Relaxed structures from a DFT study of CH2CHCH2O adsorbed on Cu(111)

They can include metastable forms and reference structures, such as a clean host or a free molecule. Learned potentials proposed many of the starting structures, and made any amorphous part.

A slab (C3Cu64H5O), relaxed in rev-vdW-DF2 with the first 32 atoms held:
73
Lattice="10.2041 0 0 -5.102 8.837 0 0 0 22.5" pbc="T T F"
Cu 1.276 0.736 6
Cu 3.826 0.736 6
Cu 6.378 0.736 6
Cu 8.929 0.736 6
Cu 0 2.946 6
Cu 2.551 2.946 6
Cu 5.102 2.946 6
Cu 7.653 2.946 6
Cu -1.276 5.155 6
Cu 1.275 5.155 6
Cu 3.826 5.155 6
Cu 6.378 5.155 6
Cu -2.551 7.364 6
Cu 0 7.364 6
Cu 2.551 7.364 6
Cu 5.102 7.364 6
Cu 0 0 8.083
Cu 2.551 0 8.083
Cu 5.102 0 8.083
Cu 7.653 0 8.083
Cu -1.276 2.209 8.083
Cu 1.275 2.209 8.083
Cu 3.826 2.209 8.083
Cu 6.378 2.209 8.083
Cu -2.551 4.418 8.083
Cu 0 4.418 8.083
Cu 2.551 4.418 8.083
Cu 5.102 4.418 8.083
Cu -3.827 6.628 8.083
Cu -1.276 6.628 8.083
Cu 1.276 6.628 8.083
Cu 3.826 6.628 8.083
Cu -0.028 1.49 10.144
Cu 2.525 1.49 10.144
Cu 1.245 3.704 10.134
Cu -0.024 5.909 10.131
Cu -3.853 8.117 10.144
Cu -1.297 8.113 10.131
Cu 1.249 8.113 10.132
Cu 3.793 8.117 10.135
Cu 5.07 1.498 10.154
Cu 7.621 1.511 10.175
Cu -1.325 3.691 10.177
Cu 3.805 3.711 10.161
Cu 6.36 3.694 10.18
Cu -2.589 5.907 10.154
Cu 2.537 5.9 10.175
Cu 5.067 5.897 10.161
Cu 3.78 0.732 12.197
Cu 6.343 0.722 12.186
Cu 8.904 0.745 12.194
Cu 1.241 0.758 12.213
Cu 2.484 2.949 12.181
Cu 5.043 2.873 12.19
Cu -0.016 2.965 12.195
Cu -1.279 5.192 12.184
Cu 1.225 5.177 12.213
Cu 6.414 5.244 12.194
Cu -2.57 7.411 12.196
Cu -0.032 7.383 12.209
Cu 2.508 7.396 12.21
Cu 5.066 7.422 12.18
Cu 3.725 5.213 12.281
Cu 7.651 2.938 12.367
O 5.206 4.353 13.538
C 7.657 2.449 14.731
H 6.986 1.593 14.846
H 8.728 2.242 14.766
C 7.177 3.72 14.77
H -2.328 4.564 14.766
C 5.716 4.051 14.854
H 5.144 3.202 15.266
H 5.56 4.933 15.499

A slab (C3Cu64H5O), relaxed in rev-vdW-DF2 with the first 32 atoms held:
73
Lattice="10.2041 0 0 -5.102 8.837 0 0 0 22.5" pbc="T T F"
Cu 1.276 0.736 6
Cu 3.826 0.736 6
Cu 6.378 0.736 6
Cu 8.929 0.736 6
Cu 0 2.946 6
Cu 2.551 2.946 6
Cu 5.102 2.946 6
Cu 7.653 2.946 6
Cu -1.276 5.155 6
Cu 1.275 5.155 6
Cu 3.826 5.155 6
Cu 6.378 5.155 6
Cu -2.551 7.364 6
Cu 0 7.364 6
Cu 2.551 7.364 6
Cu 5.102 7.364 6
Cu 0 0 8.083
Cu 2.551 0 8.083
Cu 5.102 0 8.083
Cu 7.653 0 8.083
Cu -1.276 2.209 8.083
Cu 1.275 2.209 8.083
Cu 3.826 2.209 8.083
Cu 6.378 2.209 8.083
Cu -2.551 4.418 8.083
Cu 0 4.418 8.083
Cu 2.551 4.418 8.083
Cu 5.102 4.418 8.083
Cu -3.827 6.628 8.083
Cu -1.276 6.628 8.083
Cu 1.276 6.628 8.083
Cu 3.826 6.628 8.083
Cu -0.03 1.49 10.143
Cu 7.623 1.488 10.139
Cu -1.301 3.704 10.134
Cu -0.035 5.909 10.132
Cu -3.849 8.119 10.137
Cu -1.306 8.113 10.132
Cu 1.239 8.113 10.131
Cu 3.796 8.115 10.141
Cu 2.524 1.514 10.182
Cu 5.072 1.498 10.153
Cu 1.268 3.691 10.177
Cu 3.789 3.694 10.179
Cu 6.344 3.709 10.159
Cu -2.598 5.9 10.175
Cu 2.531 5.905 10.152
Cu 5.082 5.898 10.162
Cu 1.226 0.746 12.194
Cu 3.788 0.719 12.186
Cu 6.357 0.732 12.195
Cu 8.891 0.755 12.214
Cu 5.082 2.869 12.189
Cu 7.652 2.948 12.177
Cu -0.051 2.963 12.193
Cu -1.299 5.174 12.206
Cu 1.208 5.197 12.191
Cu 3.722 5.243 12.19
Cu -2.579 7.397 12.207
Cu -0.041 7.384 12.209
Cu 2.498 7.408 12.201
Cu 5.07 7.423 12.181
Cu 6.406 5.218 12.283
Cu 2.479 2.955 12.368
O 4.937 4.364 13.535
C 2.068 3.219 14.734
H 3.777 1.954 14.775
H 1.343 2.402 14.767
C 3.405 2.985 14.775
H 1.672 4.232 14.847
C 4.433 4.076 14.854
H 3.994 4.998 15.273
H 5.277 3.76 15.492

A slab (C3Cu64H5O), relaxed in rev-vdW-DF2 with the first 32 atoms held:
73
Lattice="10.2041 0 0 -5.102 8.837 0 0 0 22.5" pbc="T T F"
Cu 1.276 0.736 6
Cu 3.826 0.736 6
Cu 6.378 0.736 6
Cu 8.929 0.736 6
Cu 0 2.946 6
Cu 2.551 2.946 6
Cu 5.102 2.946 6
Cu 7.653 2.946 6
Cu -1.276 5.155 6
Cu 1.275 5.155 6
Cu 3.826 5.155 6
Cu 6.378 5.155 6
Cu -2.551 7.364 6
Cu 0 7.364 6
Cu 2.551 7.364 6
Cu 5.102 7.364 6
Cu 0 0 8.083
Cu 2.551 0 8.083
Cu 5.102 0 8.083
Cu 7.653 0 8.083
Cu -1.276 2.209 8.083
Cu 1.275 2.209 8.083
Cu 3.826 2.209 8.083
Cu 6.378 2.209 8.083
Cu -2.551 4.418 8.083
Cu 0 4.418 8.083
Cu 2.551 4.418 8.083
Cu 5.102 4.418 8.083
Cu -3.827 6.628 8.083
Cu -1.276 6.628 8.083
Cu 1.276 6.628 8.083
Cu 3.826 6.628 8.083
Cu 7.625 1.498 10.132
Cu -1.308 3.703 10.132
Cu 6.352 3.702 10.132
Cu -0.031 5.902 10.134
Cu 2.521 5.909 10.143
Cu 5.076 5.903 10.138
Cu 1.248 8.119 10.14
Cu 3.799 8.119 10.141
Cu -0.02 1.482 10.154
Cu 2.52 1.497 10.177
Cu 5.065 1.487 10.154
Cu 1.265 3.685 10.175
Cu 3.782 3.686 10.177
Cu -2.581 5.927 10.175
Cu -3.842 8.116 10.163
Cu -1.315 8.116 10.159
Cu 1.147 0.786 12.199
Cu 3.88 0.791 12.188
Cu 6.369 0.758 12.197
Cu 8.863 0.76 12.2
Cu -0.065 2.985 12.189
Cu 5.099 2.987 12.19
Cu 7.618 2.971 12.21
Cu -1.301 5.164 12.208
Cu 1.235 5.189 12.196
Cu 3.792 5.191 12.194
Cu 6.337 5.164 12.206
Cu -0.002 7.364 12.178
Cu 2.516 7.388 12.214
Cu 5.035 7.363 12.18
Cu 2.529 3.004 12.347
Cu -2.589 7.309 12.282
O 2.526 0.167 13.54
C 2.103 2.158 14.816
H 1.023 2.342 14.805
C 2.964 3.204 14.781
H 2.612 4.237 14.804
C 2.545 0.724 14.869
H 4.042 3.048 14.882
H 3.569 0.643 15.272
H 1.863 0.134 15.506

A slab (C3Cu64H5O), relaxed in rev-vdW-DF2 with the first 32 atoms held:
73
Lattice="10.2041 0 0 -5.102 8.837 0 0 0 22.5" pbc="T T F"
Cu 1.276 0.736 6
Cu 3.826 0.736 6
Cu 6.378 0.736 6
Cu 8.929 0.736 6
Cu 0 2.946 6
Cu 2.551 2.946 6
Cu 5.102 2.946 6
Cu 7.653 2.946 6
Cu -1.276 5.155 6
Cu 1.275 5.155 6
Cu 3.826 5.155 6
Cu 6.378 5.155 6
Cu -2.551 7.364 6
Cu 0 7.364 6
Cu 2.551 7.364 6
Cu 5.102 7.364 6
Cu 0 0 8.083
Cu 2.551 0 8.083
Cu 5.102 0 8.083
Cu 7.653 0 8.083
Cu -1.276 2.209 8.083
Cu 1.275 2.209 8.083
Cu 3.826 2.209 8.083
Cu 6.378 2.209 8.083
Cu -2.551 4.418 8.083
Cu 0 4.418 8.083
Cu 2.551 4.418 8.083
Cu 5.102 4.418 8.083
Cu -3.827 6.628 8.083
Cu -1.276 6.628 8.083
Cu 1.276 6.628 8.083
Cu 3.826 6.628 8.083
Cu -0.027 1.487 10.148
Cu 2.521 1.488 10.143
Cu 1.244 3.698 10.135
Cu -0.026 5.909 10.129
Cu -3.854 8.118 10.141
Cu -1.302 8.114 10.133
Cu 1.245 8.113 10.129
Cu 3.796 8.116 10.135
Cu 5.068 1.497 10.153
Cu 7.622 1.501 10.165
Cu -1.317 3.692 10.165
Cu 3.806 3.712 10.181
Cu 6.355 3.695 10.158
Cu -2.591 5.907 10.153
Cu 2.545 5.893 10.175
Cu 5.064 5.89 10.187
Cu 3.777 0.737 12.197
Cu 6.343 0.717 12.184
Cu 8.904 0.746 12.215
Cu 1.239 0.755 12.218
Cu 2.489 2.948 12.184
Cu 5.036 2.897 12.202
Cu -0.026 2.958 12.212
Cu -1.276 5.191 12.183
Cu 1.222 5.169 12.184
Cu 6.388 5.235 12.209
Cu -2.576 7.405 12.196
Cu -0.034 7.383 12.201
Cu 2.509 7.404 12.183
Cu 5.066 7.412 12.182
Cu 7.672 2.932 12.269
Cu 3.747 5.189 12.382
O 6.163 3.795 13.601
C 3.241 5.005 14.695
C 4.584 5.213 14.748
H 2.533 5.836 14.717
H 4.976 6.237 14.739
H 2.825 4.003 14.829
C 5.587 4.106 14.882
H 5.109 3.196 15.286
H 6.399 4.412 15.565

A slab (C3Cu64H5O), relaxed in rev-vdW-DF2 with the first 32 atoms held:
73
Lattice="10.2041 0 0 -5.102 8.837 0 0 0 22.5" pbc="T T F"
Cu 1.276 0.736 6
Cu 3.826 0.736 6
Cu 6.378 0.736 6
Cu 8.929 0.736 6
Cu 0 2.946 6
Cu 2.551 2.946 6
Cu 5.102 2.946 6
Cu 7.653 2.946 6
Cu -1.276 5.155 6
Cu 1.275 5.155 6
Cu 3.826 5.155 6
Cu 6.378 5.155 6
Cu -2.551 7.364 6
Cu 0 7.364 6
Cu 2.551 7.364 6
Cu 5.102 7.364 6
Cu 0 0 8.083
Cu 2.551 0 8.083
Cu 5.102 0 8.083
Cu 7.653 0 8.083
Cu -1.276 2.209 8.083
Cu 1.275 2.209 8.083
Cu 3.826 2.209 8.083
Cu 6.378 2.209 8.083
Cu -2.551 4.418 8.083
Cu 0 4.418 8.083
Cu 2.551 4.418 8.083
Cu 5.102 4.418 8.083
Cu -3.827 6.628 8.083
Cu -1.276 6.628 8.083
Cu 1.276 6.628 8.083
Cu 3.826 6.628 8.083
Cu 7.628 1.49 10.133
Cu -1.308 3.701 10.13
Cu -2.579 5.906 10.128
Cu -0.033 5.906 10.132
Cu 2.521 5.909 10.141
Cu 5.074 5.911 10.136
Cu 1.248 8.115 10.142
Cu 3.795 8.116 10.147
Cu -0.015 1.485 10.166
Cu 2.517 1.488 10.159
Cu 5.065 1.504 10.18
Cu 1.259 3.696 10.151
Cu 3.809 3.684 10.188
Cu 6.324 3.686 10.174
Cu -3.853 8.132 10.169
Cu -1.302 8.128 10.153
Cu 3.821 0.697 12.199
Cu 6.369 0.738 12.184
Cu 8.884 0.754 12.211
Cu -0.07 2.984 12.185
Cu 2.483 3.032 12.208
Cu 7.634 2.962 12.182
Cu -1.313 5.176 12.202
Cu 1.226 5.197 12.197
Cu 3.792 5.21 12.181
Cu 6.348 5.195 12.178
Cu -2.591 7.346 12.187
Cu -0.023 7.367 12.2
Cu 2.515 7.385 12.216
Cu 5.055 7.379 12.212
Cu 1.188 0.722 12.276
Cu 5.106 2.983 12.382
O 2.693 1.589 13.604
C 5.62 2.787 14.69
C 4.278 3.008 14.744
H 6.336 3.611 14.709
H 3.897 4.035 14.741
H 6.027 1.781 14.825
C 3.265 1.907 14.883
H 3.736 0.998 15.298
H 2.455 2.226 15.562
